Relaxed structures: Y2Sn3Sb

One point defect at a time was put into Y2Sn3Sb: Y vacancy; Y-on-Sn antisite (12-fold site). The perfect cell has 24 atoms. Its lattice was held, and the atoms relaxed.

A neutral Y vacancy in Y2Sn3Sb (I41/amd), 24-atom cell, relaxed in r2SCAN:
23
Lattice="4.352 -4.352 0 4.352 4.352 0 -2.176 -2.176 16.9024" pbc="T T T"
Sb 0 0 -0.001
Y 4.356 -2.181 2.463
Y 4.348 2.181 2.463
Sn 2.179 0 3.27
Sn 6.525 0 3.27
Sn 2.176 -2.176 5.243
Sn 2.176 2.176 5.226
Y 0 0 5.998
Y 4.352 0 5.996
Sb 4.437 -2.175 8.409
Sb 4.267 2.175 8.409
Sn 2.177 -4.216 8.643
Sn 2.175 -0.136 8.643
Y 2.176 2.176 10.906
Sn 0 0 11.649
Sn 4.352 0 11.651
Sn 2.174 -4.31 13.576
Sn 2.178 -0.042 13.576
Y -0.064 -2.173 14.388
Y 4.416 -2.179 14.388
Sb 2.176 -2.176 16.855
Sn 0 0 16.877
Sn 4.352 0 16.887

A neutral Y vacancy in Y2Sn3Sb (I41/amd), 24-atom cell, relaxed in PBEsol:
23
Lattice="4.3332 -4.3332 0 4.3332 4.3332 0 -2.1666 -2.1666 16.2967" pbc="T T T"
Y 4.335 -2.169 2.418
Y 4.331 2.169 2.418
Sn 2.168 0.006 3.107
Sn 6.498 -0.006 3.107
Sn 2.167 -2.167 5.117
Sn 2.167 2.167 5.12
Y 0 0 5.76
Y 4.333 0 5.756
Sb 4.419 -2.166 8.146
Sb 4.248 2.166 8.146
Sn 2.168 -4.181 8.319
Sn 2.166 -0.152 8.319
Y 2.167 2.167 10.55
Sn 0 0 11.155
Sn 4.333 0 11.157
Sn 2.164 -4.284 13.134
Sn 2.169 -0.049 13.134
Y -0.057 -2.164 13.828
Y 4.391 -2.169 13.828
Sb 2.167 -2.167 16.259
Sn 0 0 16.26
Sn 4.333 0 16.271
Sb 2.167 2.167 16.288

A neutral Y-on-Sn antisite (12-fold site) in Y2Sn3Sb (I41/amd), 24-atom cell, relaxed in r2SCAN:
24
Lattice="4.352 -4.352 0 4.352 4.352 0 -2.176 -2.176 16.9024" pbc="T T T"
Sb 0 0 0.003
Sb 4.352 0 0.007
Y 4.47 -2.176 2.449
Y 4.234 2.176 2.449
Sn 2.176 -0.274 3.506
Sn 6.528 0.274 3.506
Sn 2.176 2.176 5.025
Y 0 0 5.869
Y 4.352 0 5.871
Y 2.176 -2.176 6.108
Sb 4.362 -2.178 8.324
Sb 4.343 2.178 8.324
Sn 6.527 -0.092 8.371
Sn 2.177 0.092 8.371
Y 2.176 -2.176 10.765
Y 2.176 2.176 10.826
Sn 4.352 0 11.643
Sn 0 0 11.653
Sn 2.169 -4.349 13.59
Sn 2.183 -0.003 13.59
Y 0.003 -2.172 14.418
Y 4.349 -2.18 14.418
Sn 0 0 16.854
Sn 4.352 0 16.887

A neutral Y-on-Sn antisite (12-fold site) in Y2Sn3Sb (I41/amd), 24-atom cell, relaxed in PBEsol:
24
Lattice="4.3332 -4.3332 0 4.3332 4.3332 0 -2.1666 -2.1666 16.2967" pbc="T T T"
Sn 2.167 -2.167 0.018
Sb 4.333 0 -0.001
Y 4.447 -2.165 2.398
Y 4.22 2.165 2.398
Sn 2.166 -0.206 3.262
Sn 6.5 0.206 3.262
Sn 2.167 2.167 4.937
Y 0 0 5.639
Y 4.333 0 5.644
Y 2.167 -2.167 5.817
Sb 4.339 -2.17 8.051
Sn 6.497 -0.076 8.076
Sn 2.169 0.076 8.076
Sb 4.327 2.17 8.051
Y 2.167 -2.167 10.435
Y 2.167 2.167 10.472
Sn 0 0 11.196
Sn 4.333 0 11.188
Sn 2.164 -4.331 13.177
Sn 2.169 -0.002 13.177
Y 0.003 -2.163 13.869
Y 4.33 -2.17 13.869
Sb -2.167 -2.167 16.295
Sn 0 0 16.255
